Relaxed point defects in BiSc3B4O12 (R32)

Each is one defect in a periodic cell, named by the atoms that it adds and removes. Nearby atoms may have rearranged, and its site needn't be the most stable one. Unless it was free, the lattice is the bulk crystal's, which may come from another functional.

B in place of one O atom (B17Bi4O47Sc12, charge -3), loosely relaxed in r2SCAN:
80
Lattice="-4.906 -8.4975 0 4.906 -8.4975 0 0 -5.665 10.5476" pbc="T T T"
Sc 2.209 -13.156 0.034
Sc -2.606 -12.389 0.019
Sc 0.526 -8.508 0.012
Bi 4.768 -8.356 -0.001
B -0.853 -14.889 0.775
O -0.834 -7.478 1.158
B 2.503 -6.561 1.205
O 1.624 -5.44 1.232
O -1.083 -3.975 1.184
O 0.921 -2.734 1.237
B -0.445 -2.758 1.27
O -1.341 -11.358 1.372
B 0.038 -11.304 1.393
O 0.669 -10.083 1.379
O 3.75 -10.082 1.424
B -2.193 -7.455 1.363
O 0.801 -12.436 1.457
O -2.938 -8.584 1.472
O 1.83 -7.755 1.51
O -2.726 -6.196 1.504
Sc 0.416 -14.178 2.613
Sc -2.715 -10.289 2.598
Bi -0.138 -5.676 2.579
Sc 2.211 -9.444 2.667
O -1.162 -9.748 3.84
B -2.299 -13.196 3.92
O -0.93 -13.213 3.864
O -2.947 -11.986 3.873
O 1.998 -11.114 3.859
B -0.002 -16.987 3.97
O 0.682 -15.799 3.975
B 2.674 -12.303 3.994
O -4.232 -9.688 3.953
B -0.504 -8.55 3.997
O 3.527 -8.469 3.983
O 1.954 -13.46 4.073
O 0.864 -8.567 4.063
O -1.181 -7.363 4.076
O 1.855 -5.844 4.051
O -0.858 -3.84 4.052
Sc 2.205 -15.178 5.294
Sc -4.419 -11.364 5.264
Bi -0.002 -11.384 5.264
Sc 2.194 -7.47 5.296
O 4.019 -10.407 6.4
O -1.228 -15.272 6.498
O 3.556 -14.147 6.537
O -4.14 -13.016 6.545
B 2.665 -10.369 6.536
O -2.79 -8.348 6.481
B -0.477 -14.139 6.623
O 1.887 -11.511 6.636
O -2.876 -10.702 6.566
O -0.759 -9.646 6.629
B -2.141 -9.54 6.554
O 2.049 -9.149 6.594
O 0.67 -6.891 6.626
B 0.024 -5.676 6.582
O 0.89 -14.233 6.653
O -1.057 -12.884 6.716
Sc 2.289 -13.147 7.903
Sc 0.504 -8.537 7.931
Bi -0.063 -17.119 7.988
Sc -2.698 -12.315 7.966
O 3.849 -12.407 8.741
O -2.626 -13.99 9.036
O -1.026 -7.88 8.97
O -2.82 -16.383 9.182
B 2.6 -16.088 9.214
B -2.094 -15.216 9.195
O 0.693 -12.561 9.225
O -1.315 -11.254 9.241
B 0.058 -11.337 9.226
O 0.824 -10.196 9.192
O 0.987 -19.852 9.329
O 2.147 -14.791 9.32
O -1.014 -18.53 9.376
O 1.695 -17.13 9.419
O -0.712 -15.368 9.363
B -0.473 -19.918 9.644

B in place of one O atom (B17Bi4O47Sc12, charge +2, atomic moments summing to 0.8 μB), loosely relaxed in r2SCAN:
80
Lattice="-4.906 -8.4975 0 4.906 -8.4975 0 0 -5.665 10.5476" pbc="T T T"
Sc -2.66 -12.308 0.025
Bi -4.536 -8.978 0.079
Sc 0.326 -8.473 0.101
B 2.434 -6.839 0.947
O -0.937 -7.279 1.147
O -3.126 -6.327 1.205
O 2.328 -5.51 1.164
O 0.636 -12.495 1.326
B -2.289 -7.406 1.326
O -1.199 -4.085 1.251
O -1.413 -11.282 1.352
B -0.04 -11.291 1.352
O 3.723 -10.168 1.436
O 0.637 -10.091 1.396
B -0.54 -2.9 1.379
O 0.848 -2.859 1.359
O -2.835 -8.636 1.605
O 1.638 -7.682 1.688
Sc 0.573 -14.064 2.737
Sc -2.704 -10.352 2.727
Sc 2.207 -9.506 2.705
Bi 0.146 -5.727 2.657
O 2.056 -11.201 3.837
O 0.721 -15.798 3.922
O -0.834 -13.174 3.868
B 2.775 -12.362 3.941
O -1.21 -9.651 3.938
O 3.534 -8.438 3.945
B 0.005 -16.984 3.963
O 2.065 -13.551 3.962
B -2.199 -13.177 4
O -2.849 -11.974 4.022
O -4.247 -9.694 4.001
B -0.442 -8.518 4.03
O -0.991 -7.248 4.015
O -0.769 -3.939 4.045
O 1.967 -5.835 4.115
O 0.905 -8.689 4.178
Bi -0.011 -11.278 5.214
Sc 2.293 -15.22 5.259
Sc -4.421 -11.368 5.3
Sc 2.212 -7.484 5.32
O -0.834 -18.84 6.505
O 2.08 -16.833 6.502
O -1.157 -15.357 6.55
O 0.909 -14.266 6.602
B -0.471 -14.169 6.589
O 3.503 -14.13 6.623
O 1.922 -11.431 6.629
O -2.882 -10.692 6.597
B 2.712 -10.291 6.601
B -2.16 -9.534 6.59
O 0.647 -6.871 6.629
B -0.015 -5.663 6.639
O -4.213 -12.983 6.656
O -1.064 -12.936 6.668
O -0.782 -9.604 6.693
O 2.102 -9.079 6.702
Sc 2.075 -13.07 7.735
Bi 0.037 -16.986 7.827
Sc -2.649 -12.329 7.906
Sc 0.501 -8.535 7.91
O 3.658 -12.436 9.062
O -0.806 -7.479 9.141
O 0.861 -19.785 9.16
B -0.483 -19.718 9.177
B -2.093 -15.178 9.193
O -2.72 -13.962 9.161
O 0.616 -12.535 9.216
B -0.03 -11.301 9.245
O -1.405 -11.22 9.216
O -1.131 -18.534 9.283
O -2.89 -16.299 9.266
O -0.72 -15.297 9.295
O 0.721 -10.146 9.281
B 2.781 -15.821 9.401
O 1.879 -16.826 9.456
O 2.373 -14.426 9.622
B 3.18 -13.239 10.149
Sc 2.17 -18.739 10.53

B in place of one O atom (B17Bi4O47Sc12, charge +4, atomic moments summing to 0.7 μB), loosely relaxed in r2SCAN:
80
Lattice="-4.906 -8.4975 0 4.906 -8.4975 0 0 -5.665 10.5476" pbc="T T T"
Sc -2.63 -4.63 0.052
O 0.942 -2.698 1.102
O -1.051 -3.964 1.225
B -0.413 -2.762 1.155
O -1.375 -11.291 1.315
O 3.786 -10.073 1.261
O -0.689 -7.678 1.333
O 1.762 -5.55 1.254
O 0.789 -12.32 1.417
B -0.033 -11.236 1.44
B -2.16 -7.519 1.447
O -2.883 -8.642 1.539
O -2.672 -6.269 1.457
O -1.095 -15.285 1.627
O 0.573 -9.874 1.568
B 2.467 -6.663 1.612
O 1.644 -7.892 1.888
B 0.284 -8.49 2.043
Sc -2.78 -10.39 2.592
Sc 0.405 -14.15 2.68
Sc 2.547 -9.7 2.716
Bi -0.019 -5.308 2.806
O -3.197 -12.172 3.73
O -0.954 -13.086 3.834
B -0.748 -8.537 3.774
B -2.306 -13.239 3.883
O 1.796 -11.11 3.922
O -1.147 -9.786 3.873
B 0.014 -16.988 3.989
O 0.679 -15.788 3.979
O 1.924 -13.49 4.03
B 2.536 -12.275 4.042
O -4.217 -9.692 3.954
O 3.523 -8.528 4.034
O 1.964 -5.962 4.022
O 3.912 -12.18 4.107
O -0.981 -7.319 4.18
Sc 2.204 -15.177 5.326
Sc -4.459 -11.29 5.336
Sc 2.384 -7.383 5.421
Bi -0.041 -11.405 5.468
O 1.872 -9.172 6.327
O -0.887 -18.727 6.507
O 1.988 -16.853 6.513
O 3.59 -14.177 6.544
B 2.644 -10.295 6.49
O -1.002 -15.444 6.602
O -4.191 -12.949 6.596
O 1.978 -11.496 6.643
O -2.903 -10.719 6.615
B -2.211 -9.529 6.611
O 0.775 -6.833 6.606
B 0.061 -5.661 6.58
B -0.388 -14.205 6.698
O 0.973 -14.164 6.675
O -0.842 -9.584 6.705
O -1.113 -13.044 6.776
Sc 2.376 -13.113 7.843
Bi 0.084 -17.1 7.938
Sc 0.498 -8.502 7.852
Sc -2.674 -12.357 7.959
O -2.755 -16.483 9.063
O -2.891 -14.095 9.13
O 0.751 -12.473 9.09
O -0.72 -7.384 9.132
B -2.166 -15.264 9.15
O 3.849 -12.574 9.173
B 0.02 -11.292 9.194
O 0.703 -10.111 9.197
B -0.398 -19.87 9.318
B 2.811 -15.957 9.262
O -0.781 -15.245 9.27
O 2.141 -14.745 9.29
O -1.343 -11.367 9.293
O 0.971 -19.912 9.385
O -1.046 -18.673 9.388
O 2.105 -17.124 9.373
Sc 0.492 -14.091 10.164
Bi -4.815 -14.137 10.446
Sc 2.249 -9.563 10.491

B in place of one O atom (B17Bi4O47Sc12, charge -2, atomic moments summing to 0.7 μB), loosely relaxed in r2SCAN:
80
Lattice="-4.906 -8.4975 0 4.906 -8.4975 0 0 -5.665 10.5476" pbc="T T T"
Bi 0.01 -16.93 0.029
Sc 2.224 -13.149 0.024
Sc -2.624 -12.359 0.002
B -0.83 -14.886 0.727
O -0.831 -7.518 1.192
B 2.5 -6.532 1.211
O -1.092 -3.964 1.204
O 0.922 -2.725 1.239
O 1.665 -5.415 1.274
B -0.444 -2.755 1.282
O 0.769 -12.469 1.437
O -1.345 -11.346 1.357
B 0.034 -11.314 1.38
O 0.692 -10.106 1.359
O 3.769 -10.066 1.424
O -2.961 -8.593 1.441
O 1.89 -7.756 1.421
B -2.188 -7.465 1.355
O -2.732 -6.211 1.479
Sc -2.702 -10.304 2.617
Bi -0.141 -5.669 2.617
Sc 0.48 -14.167 2.659
Sc 2.213 -9.442 2.654
O -0.934 -13.242 3.832
O -1.152 -9.733 3.84
B -2.301 -13.2 3.914
O -2.934 -11.982 3.888
O 2.002 -11.11 3.855
B 0 -16.989 3.963
O 0.699 -15.805 3.965
O 1.951 -13.465 4.044
B 2.672 -12.297 3.985
O -4.233 -9.69 3.953
B -0.497 -8.532 3.982
O 0.872 -8.531 4.014
O 3.53 -8.454 3.961
O 1.833 -5.835 4.05
O -1.179 -7.346 4.081
O -0.862 -3.859 4.061
Sc 2.21 -15.181 5.314
Sc -4.423 -11.361 5.27
Bi -0.006 -11.382 5.29
Sc 2.196 -7.47 5.291
O 4.015 -10.409 6.415
O -1.22 -15.281 6.494
O 3.55 -14.138 6.549
B 2.658 -10.368 6.539
O -2.797 -8.347 6.489
O 0.89 -14.217 6.642
B -0.478 -14.142 6.621
O -4.15 -13.007 6.564
O -2.884 -10.701 6.568
O -0.768 -9.651 6.628
B -2.151 -9.541 6.556
O 2.033 -9.152 6.572
O 0.667 -6.884 6.62
B 0.019 -5.67 6.589
O -1.07 -12.891 6.718
O 1.882 -11.512 6.65
Sc 2.283 -13.154 7.923
Sc 0.494 -8.535 7.919
Bi -0.071 -17.129 7.987
Sc -2.704 -12.308 7.966
O 3.854 -12.503 8.878
O -1.009 -7.828 8.981
O -2.69 -13.979 9.099
O -2.846 -16.371 9.18
B 2.599 -16.079 9.203
B -2.121 -15.206 9.198
O 0.696 -12.554 9.243
O -1.321 -11.261 9.244
B 0.052 -11.335 9.234
O 0.805 -10.186 9.202
O 0.981 -19.825 9.309
O -1.046 -18.555 9.35
O -0.743 -15.345 9.339
O 2.1 -14.802 9.287
O 1.717 -17.142 9.403
B -0.455 -19.908 9.657
Sc 0.508 -14.188 10.544

Bi in place of one O atom (B16Bi5O47Sc12, charge +1), loosely relaxed in r2SCAN:
80
Lattice="-4.906 -8.4975 0 4.906 -8.4975 0 0 -5.665 10.5476" pbc="T T T"
O 1.329 -5.54 1.028
O -0.91 -7.513 1.19
O 0.602 -12.617 1.285
O -1.463 -11.428 1.283
B -0.09 -11.42 1.276
O 0.612 -10.236 1.293
O 3.638 -10.143 1.323
B 2.036 -6.651 1.276
O -1.212 -4.024 1.268
B -0.549 -2.82 1.323
O 0.817 -2.75 1.269
O -3 -8.63 1.42
B -2.265 -7.486 1.392
O 1.572 -7.886 1.545
O -2.724 -6.192 1.627
Bi -0.72 -15.293 1.717
Sc -2.692 -10.324 2.619
Sc 2.118 -9.664 2.615
Bi -0.379 -5.746 2.582
Sc 0.896 -13.639 3.086
O -1.18 -16.773 3.567
O 1.638 -11.508 3.697
O -1.031 -9.866 3.792
B 0.2 -16.82 3.932
O -2.925 -11.972 3.899
B -2.213 -13.143 3.979
O -0.817 -13.034 4.017
B 2.803 -12.189 4.048
O 4.007 -11.643 3.981
B -0.373 -8.675 4.009
O 2.047 -5.843 4.025
O 0.853 -15.619 4.094
O -4.041 -9.509 4.054
O 1.006 -8.717 4.119
O -1.046 -7.491 4.116
O 2.656 -13.563 4.169
Sc 2.289 -7.448 5.241
Sc -4.333 -11.246 5.274
Sc 2.413 -15.276 5.427
Bi -0.081 -11.317 5.425
O -1.013 -15.419 6.439
O 0.985 -14.129 6.523
O -4.169 -12.939 6.532
O -0.761 -18.828 6.552
O 1.912 -16.857 6.646
B -0.385 -14.199 6.573
O 2.059 -11.52 6.64
O -2.757 -10.72 6.59
B 2.765 -10.345 6.605
B -2.199 -9.478 6.631
O -0.834 -9.383 6.578
O 2.124 -9.135 6.603
O 0.832 -6.825 6.585
B 0.1 -5.654 6.612
O 3.641 -14.224 6.734
O -1.091 -13.028 6.761
Sc 0.506 -8.511 7.836
Bi -0.065 -17.073 7.928
Sc 2.243 -13.172 7.925
Sc -2.664 -12.362 7.913
O -0.992 -7.741 8.971
O -2.819 -13.999 9.093
O 3.819 -12.622 9.121
O 0.716 -10.199 9.079
B -0.478 -19.901 9.232
O -2.957 -16.356 9.24
B 2.585 -16.091 9.206
B -2.201 -15.208 9.196
O 0.656 -12.587 9.202
B 0.002 -11.372 9.194
O -1.376 -11.322 9.25
O 0.899 -19.869 9.256
O -0.843 -15.319 9.302
O 2.023 -14.834 9.274
O -1.188 -18.731 9.398
O 1.778 -17.194 9.41
Bi 0.072 -5.998 10.358
Sc 2.187 -18.847 10.534
Sc 0.392 -14.256 10.492
Sc 2.097 -9.531 10.504

Bi in place of one O atom (B16Bi5O47Sc12, charge +3), loosely relaxed in r2SCAN:
80
Lattice="-4.906 -8.4975 0 4.906 -8.4975 0 0 -5.665 10.5476" pbc="T T T"
Sc 0.496 -8.529 0.106
O -3.048 -6.394 1.083
O 3.889 -10.083 1.245
B -2.473 -7.596 1.233
O 2.225 -5.44 1.247
O -1.319 -3.963 1.248
B -0.519 -2.866 1.235
O 0.636 -12.539 1.317
O -1.37 -11.247 1.347
O -3.143 -8.763 1.299
B 0.008 -11.311 1.4
B 2.704 -6.699 1.417
O 0.833 -3.057 1.354
O -0.853 -15.455 1.472
O 0.739 -10.129 1.515
O 1.798 -7.736 1.589
O -1.075 -7.632 1.595
Sc 0.438 -14.247 2.524
Sc 2.511 -9.477 2.512
Sc -2.832 -10.394 2.565
Bi 0.18 -5.343 2.584
B -1.193 -7.876 3.01
O -1.515 -9.099 3.473
O -0.911 -13.336 3.787
O 2.232 -11.022 3.841
O 0.809 -15.816 3.935
B -2.268 -13.22 3.923
B 2.776 -12.271 3.949
O -2.897 -12.009 3.892
O -4.309 -9.717 3.913
O -1.041 -6.845 3.861
B 0.027 -16.962 3.962
O 3.543 -8.36 3.974
O 1.913 -13.376 4.06
O 1.854 -5.845 4.089
O -0.769 -3.934 4.067
Bi 0.329 -9.478 4.688
Sc 2.287 -15.191 5.341
Sc -4.378 -11.303 5.313
Bi 0.287 -12.257 5.413
Sc 2.38 -7.353 5.392
O 1.834 -16.911 6.394
O -0.797 -18.75 6.508
O -2.663 -10.748 6.47
B -2.2 -9.466 6.486
O 1.958 -9.219 6.471
O -4.223 -12.934 6.606
B 2.744 -10.369 6.597
O -0.844 -9.174 6.561
O 0.802 -6.82 6.634
B 0.047 -5.657 6.619
O -0.997 -15.68 6.67
O 3.57 -14.229 6.655
O 0.934 -14.317 6.804
O -1.228 -13.336 6.83
O 2.121 -11.575 6.792
B -0.444 -14.45 6.863
Sc -2.65 -12.331 7.904
Bi 0.112 -17.149 8.017
Sc 0.543 -8.477 7.973
Sc 2.282 -13.186 8.062
O 0.907 -19.632 9.022
B -0.452 -19.777 9.14
O 3.868 -12.504 9.092
O -0.797 -7.449 9.072
O -2.831 -13.948 9.169
O -1.354 -11.32 9.238
O 0.712 -10.133 9.244
O -1.186 -18.634 9.283
O -2.862 -16.317 9.262
B 2.765 -15.944 9.33
B -2.145 -15.145 9.273
B 0.024 -11.326 9.279
O 2.04 -17.09 9.395
O -0.774 -15.194 9.402
O 0.709 -12.527 9.367
O 2.162 -14.717 9.524
Bi 0.012 -5.647 10.364
Sc 2.187 -18.796 10.496
Sc -2.622 -18.005 10.54

Bi in place of one O atom (B16Bi5O47Sc12, charge +5), loosely relaxed in r2SCAN:
80
Lattice="-4.906 -8.4975 0 4.906 -8.4975 0 0 -5.665 10.5476" pbc="T T T"
Sc -2.651 -4.658 0.018
O 0.355 -10.247 0.768
B -0.096 -11.512 1.061
O 1.984 -8.083 1.125
O -1.428 -11.72 1.23
O 1.709 -5.703 1.201
O -0.818 -7.483 1.273
B 2.542 -6.819 1.324
O -2.919 -6.359 1.334
O -1.077 -4.091 1.29
O 0.817 -12.467 1.37
B -2.163 -7.444 1.511
B -0.472 -2.872 1.536
O 0.896 -2.812 1.48
O -1.02 -15.19 1.569
O 3.65 -10.233 1.842
O -2.803 -8.587 2.108
Sc 1.487 -9.752 2.297
Sc 0.446 -14.121 2.588
Sc -2.383 -10.655 2.637
Bi -0.043 -5.705 2.584
B -3.523 -8.427 3.31
O -0.61 -9.833 3.478
O 0.888 -15.787 3.79
O 2.345 -13.447 3.853
O 1.967 -11.049 3.898
O -3.809 -9.648 3.92
B -0.263 -8.553 3.906
O 1.128 -8.331 3.866
O -0.729 -13.245 3.965
B 2.792 -12.18 3.951
Bi 3.822 -9.521 4.034
B -2.085 -13.169 4.113
O 4.147 -11.816 4.084
O 1.945 -5.711 4.144
O -1.107 -7.526 4.184
O -2.585 -11.879 4.257
Sc 2.295 -15.098 5.279
Sc -4.171 -11.444 5.515
Bi -0.02 -11.442 5.484
Sc 2.007 -7.234 5.484
O -0.882 -18.652 6.225
O -1.045 -15.399 6.295
O 0.855 -13.929 6.351
O 1.969 -16.751 6.523
B -0.504 -14.14 6.462
O 3.492 -14.071 6.578
B 2.647 -10.208 6.604
O -0.883 -9.547 6.644
O 1.977 -9.022 6.609
O -1.282 -13.015 6.715
B -2.26 -9.445 6.691
B -0.074 -5.597 6.744
O -4.267 -12.926 6.803
O 1.989 -11.388 6.75
O 0.614 -6.776 6.814
O -2.992 -10.598 6.9
Sc 2.169 -13.115 7.847
Bi 0.028 -16.904 7.927
Sc 0.346 -8.493 7.982
Sc -2.715 -12.396 8.124
O 1.729 -14.899 8.941
O -1.043 -15.134 9.114
O 0.669 -12.483 9.103
O -1.239 -18.701 9.226
B 2.557 -15.976 9.155
O 3.721 -12.624 9.213
B -0.069 -11.341 9.212
O 0.53 -10.12 9.212
O -0.975 -7.309 9.208
B -0.527 -19.871 9.288
O 1.985 -17.215 9.287
O -3.048 -16.412 9.326
B -2.402 -15.216 9.27
O -1.421 -11.44 9.35
O 0.83 -19.894 9.412
O -3.129 -14.034 9.374
Sc 0.305 -14.096 10.285
Bi 4.715 -14.133 10.517
Sc 2.067 -9.647 10.485

Bi in place of one O atom (B16Bi5O47Sc12, charge -1), loosely relaxed in r2SCAN:
80
Lattice="-4.906 -8.4975 0 4.906 -8.4975 0 0 -5.665 10.5476" pbc="T T T"
Sc 2.135 -13.159 0.019
Sc 0.441 -8.563 0
Bi -0.69 -14.982 0.887
O -0.916 -7.505 1.124
O 1.382 -5.421 1.235
O -1.142 -4.075 1.195
O 0.864 -2.768 1.236
O -1.358 -11.441 1.327
B 2.074 -6.589 1.275
B -0.508 -2.873 1.321
B 0.021 -11.334 1.412
O 3.681 -10.197 1.433
O 0.61 -10.1 1.399
O -2.974 -8.643 1.449
B -2.246 -7.48 1.377
O 0.828 -12.434 1.546
O 1.556 -7.772 1.625
O -2.743 -6.215 1.617
Sc -2.692 -10.365 2.621
Sc 2.187 -9.486 2.694
Bi -0.314 -5.701 2.652
Sc 0.66 -13.984 2.997
O -2.959 -12.031 3.818
O -1.123 -9.839 3.836
B -2.3 -13.227 3.935
O 1.954 -11.162 3.884
O -4.161 -9.649 3.946
B 0.035 -16.965 3.987
O -0.917 -13.202 3.969
B -0.481 -8.637 4.033
O 3.559 -8.488 3.956
O 1.875 -5.882 4.035
O -0.803 -3.724 3.99
O 0.71 -15.767 4.116
B 2.748 -12.252 4.081
O 0.881 -8.648 4.142
O -1.188 -7.472 4.131
O 2.158 -13.484 4.273
Sc -4.364 -11.342 5.236
Bi 0.009 -11.364 5.345
Sc 2.224 -7.484 5.283
Sc 2.295 -15.275 5.427
O -0.813 -18.846 6.392
O -2.695 -10.811 6.406
O -1.2 -15.316 6.52
O -4.113 -13.019 6.508
O 3.591 -14.189 6.615
O 1.962 -11.5 6.647
B 2.731 -10.349 6.565
B -2.087 -9.601 6.551
O -0.711 -9.605 6.643
O 2.103 -9.136 6.638
O -2.806 -8.45 6.573
O 0.721 -6.889 6.641
B 0.059 -5.682 6.597
O 0.932 -14.338 6.735
B -0.431 -14.198 6.675
O -0.978 -12.942 6.802
Bi -0.001 -17.015 7.892
Sc 2.261 -13.148 7.928
Sc -2.651 -12.342 7.887
Sc 0.526 -8.549 7.906
O 3.882 -12.324 8.563
B -0.42 -19.71 9.042
O 0.979 -19.582 8.958
O -0.998 -7.784 8.981
O -2.764 -13.993 9.083
O -1.111 -18.468 9.163
O -2.881 -16.363 9.241
B -2.141 -15.207 9.181
O 0.754 -10.194 9.198
B 2.61 -16.034 9.282
O -0.772 -15.308 9.293
O 0.683 -12.557 9.272
B 0.009 -11.353 9.261
O -1.369 -11.292 9.273
O 2.158 -14.737 9.389
O 1.728 -17.072 9.509
Sc 2.251 -9.58 10.523
Bi 0.176 -6.147 10.507

Bi in place of one O atom (B16Bi5O47Sc12, charge -3), loosely relaxed in r2SCAN:
80
Lattice="-4.906 -8.4975 0 4.906 -8.4975 0 0 -5.665 10.5476" pbc="T T T"
Sc 2.141 -3.941 0.086
O 2.179 -8.044 0.864
O 0.663 -10.267 0.981
B 0 -11.457 1.155
O -0.85 -7.524 1.182
B 2.691 -6.81 1.203
O -2.941 -6.42 1.231
O -1.178 -4.101 1.199
O 0.705 -12.607 1.278
O -1.355 -11.478 1.26
B -2.232 -7.583 1.277
O 1.876 -5.696 1.262
O -0.873 -15.249 1.45
O 3.827 -10.217 1.41
O -2.879 -8.79 1.402
B -0.468 -2.949 1.413
O 0.89 -3.054 1.616
Sc 2.063 -9.601 2.28
Sc 0.489 -14.174 2.614
Sc -2.452 -10.439 2.614
Bi 0.02 -5.72 2.633
O 1.03 -7.997 3.239
O -0.736 -9.59 3.375
O 1.955 -11.244 3.492
O 1.194 -15.78 3.727
B -0.228 -8.367 3.703
O -0.927 -13.481 3.778
O 2.164 -13.545 3.834
B 2.758 -12.318 3.786
B 0.796 -17.019 3.971
B -2.214 -13.201 4.021
O -0.785 -3.79 4.015
O -2.719 -11.937 4.075
O -3.339 -9.593 4.188
O 1.744 -5.712 4.173
O -0.893 -7.306 4.293
Bi 3.698 -9.171 4.562
Sc 2.33 -15.058 5.282
Sc -4.364 -11.29 5.296
Bi 0.301 -10.625 5.257
Sc 1.785 -7.355 5.321
O -1.48 -15.065 6.434
O 2.062 -16.689 6.509
O 0.762 -14.208 6.466
B -0.618 -13.98 6.54
O 3.496 -13.966 6.568
O -4.158 -12.986 6.562
B -0.048 -5.58 6.689
O -3.063 -10.541 6.766
B -2.283 -9.42 6.756
O 0.508 -6.836 6.842
O -1.107 -12.773 6.858
O 1.805 -11.368 6.92
O -0.939 -9.531 6.99
O -0.831 -19.192 7.087
B 2.744 -10.392 7.133
Bi -0.264 -16.866 7.279
O 2.343 -9.072 7.348
Sc 2.082 -13.181 7.87
Sc -2.725 -12.299 7.91
Sc 0.404 -8.489 8.11
O 1.744 -14.925 8.979
B 2.554 -16.026 9.139
O -3.118 -13.975 9.108
O 3.742 -12.718 9.07
O -0.978 -7.317 9.125
B -0.563 -19.951 9.248
O 0.671 -12.517 9.237
O 0.805 -19.914 9.288
O 2.052 -17.26 9.32
O -1.084 -15.197 9.321
O -1.427 -11.443 9.3
B -0.069 -11.364 9.283
B -2.432 -15.145 9.354
O 0.55 -10.146 9.384
O -1.326 -18.894 9.619
O -3.212 -16.248 9.641
Sc 0.325 -14.229 10.359
Sc 2.169 -18.873 10.498
Bi 4.837 -14.19 10.523

Bi in place of one O atom (B16Bi5O47Sc12, charge +2, atomic moments summing to 0.8 μB), loosely relaxed in r2SCAN:
80
Lattice="-4.906 -8.4975 0 4.906 -8.4975 0 0 -5.665 10.5476" pbc="T T T"
Sc -2.587 -12.361 0.013
Sc 0.526 -8.559 0.058
O -3.096 -6.408 1.035
B -2.503 -7.605 1.103
O 2.246 -5.475 1.242
O 0.612 -12.578 1.318
O 3.875 -10.032 1.344
O -3.181 -8.766 1.27
O -1.36 -3.911 1.269
B -0.546 -2.821 1.272
O -1.378 -11.279 1.356
B -0.001 -11.343 1.374
O 0.751 -10.177 1.42
O -1.081 -7.632 1.362
B 2.695 -6.742 1.433
O 0.809 -3.062 1.36
O -0.865 -15.501 1.496
O 1.776 -7.768 1.601
Sc 0.453 -14.279 2.543
Bi 0.188 -5.331 2.523
Sc -2.852 -10.397 2.562
Sc 2.385 -9.534 2.614
B -1.159 -7.898 2.771
O -1.382 -9.152 3.184
O -1.074 -6.875 3.645
O -0.905 -13.348 3.766
O 2.21 -11.171 3.844
O 1.994 -13.509 3.917
B -2.249 -13.199 3.931
B 2.816 -12.394 3.884
O -2.852 -11.973 3.936
O -4.296 -9.735 3.941
B 0.007 -16.995 3.98
O 0.78 -15.847 3.954
O 3.525 -8.408 4.01
O -0.724 -3.992 4.048
O 1.842 -5.815 4.087
Bi 0.102 -9.146 4.843
Bi 0.361 -12.03 5.249
Sc 2.302 -15.186 5.284
Sc -4.388 -11.326 5.336
Sc 2.368 -7.325 5.398
O 2.018 -16.862 6.418
O -0.82 -18.739 6.473
O 1.972 -9.151 6.528
O -1.018 -15.507 6.638
O 3.582 -14.205 6.621
O -4.188 -12.955 6.647
O -2.834 -10.717 6.579
B 2.725 -10.317 6.59
O 0.978 -14.269 6.714
B -2.191 -9.518 6.714
O 0.791 -6.832 6.723
B 0.058 -5.662 6.655
B -0.397 -14.293 6.768
O -1.11 -13.133 6.79
O 2.071 -11.51 6.785
O -0.89 -9.502 7.114
Bi 0.098 -17.074 7.945
Sc -2.611 -12.328 7.937
Sc 2.275 -13.158 8.001
Sc 0.56 -8.515 8.069
B -0.447 -19.745 9.139
O 0.914 -19.688 9.067
O 3.803 -12.439 9.098
O -2.774 -13.954 9.2
O -0.796 -7.513 9.19
O -1.121 -18.552 9.264
O -2.86 -16.315 9.346
B 2.754 -15.968 9.325
B -2.123 -15.162 9.296
O 0.706 -12.565 9.33
B 0.035 -11.351 9.321
O -1.34 -11.339 9.331
O 0.753 -10.177 9.341
O 1.973 -17.084 9.371
O -0.743 -15.256 9.373
O 2.183 -14.717 9.456
Bi 4.857 -14.137 10.402
Sc 2.163 -18.789 10.501

Bi in place of one O atom (B16Bi5O47Sc12, charge +4, atomic moments summing to 0.8 μB), loosely relaxed in r2SCAN:
80
Lattice="-4.906 -8.4975 0 4.906 -8.4975 0 0 -5.665 10.5476" pbc="T T T"
O 0.417 -10.182 0.984
O -1.451 -11.605 1.118
B -0.1 -11.451 1.066
O -3.008 -6.405 1.22
O 0.75 -12.499 1.262
O -0.802 -7.322 1.282
O 1.765 -5.592 1.261
O -1.05 -4.224 1.275
O 0.753 -2.7 1.359
O 1.946 -7.978 1.509
B -2.154 -7.42 1.463
B 2.537 -6.729 1.526
B -0.613 -2.91 1.485
O 3.385 -10.397 1.732
O -1.019 -15.141 1.828
O -2.685 -8.587 2.077
Sc 0.601 -14.002 2.641
Sc -2.524 -10.713 2.571
Sc 1.459 -9.778 2.615
Bi 0.02 -5.632 2.642
Bi -0.722 -17.11 3.125
B -2.988 -8.362 3.547
O -0.695 -10.079 3.601
O 0.981 -15.776 3.777
O 2.294 -13.547 3.908
O -2.674 -14.47 4.049
B -2.058 -13.258 4.036
O -0.679 -13.111 3.979
B 2.774 -12.251 4
O -2.848 -12.127 3.998
O 1.848 -11.21 4.013
O -3.63 -9.601 3.99
B -0.561 -8.767 4.02
O -0.788 -3.544 4.01
O 0.705 -8.272 4.056
O -1.697 -7.97 4.18
Sc -4.324 -11.247 5.302
Sc 2.147 -15.038 5.447
Sc 2.085 -7.403 5.45
Bi 0.052 -11.479 5.499
O -0.828 -18.579 6.328
O -0.993 -15.5 6.417
O 0.82 -13.932 6.546
O 1.843 -16.746 6.618
B -0.544 -14.202 6.594
O 3.499 -14.145 6.639
O -4.329 -12.841 6.611
B 2.719 -10.245 6.563
B -2.282 -9.406 6.646
O -0.916 -9.374 6.578
O 1.925 -9.122 6.592
B -0.04 -5.556 6.646
O -1.371 -13.127 6.704
O 2.126 -11.468 6.731
O -2.921 -10.617 6.707
O 0.696 -6.72 6.71
Bi -0.031 -17.021 7.891
Sc -2.787 -12.333 7.942
Sc 0.376 -8.471 7.892
Sc 2.235 -13.087 7.974
O 0.828 -19.755 9.247
O -2.966 -16.37 9.24
B -2.301 -15.176 9.236
O -0.949 -15.069 9.233
O 1.911 -14.786 9.204
O 0.707 -12.448 9.204
O -1.44 -11.436 9.215
B -0.083 -11.328 9.186
O 0.497 -10.089 9.158
O -0.873 -7.341 9.186
B -0.525 -19.88 9.285
O -1.359 -18.811 9.26
B 2.633 -15.947 9.259
O -3.085 -14.007 9.252
O 3.833 -12.681 9.28
O 2.049 -17.166 9.351
Sc 0.393 -14.079 10.434
Sc 2.033 -9.609 10.429
Bi -0.028 -5.728 10.395
Sc -2.653 -10.345 10.488
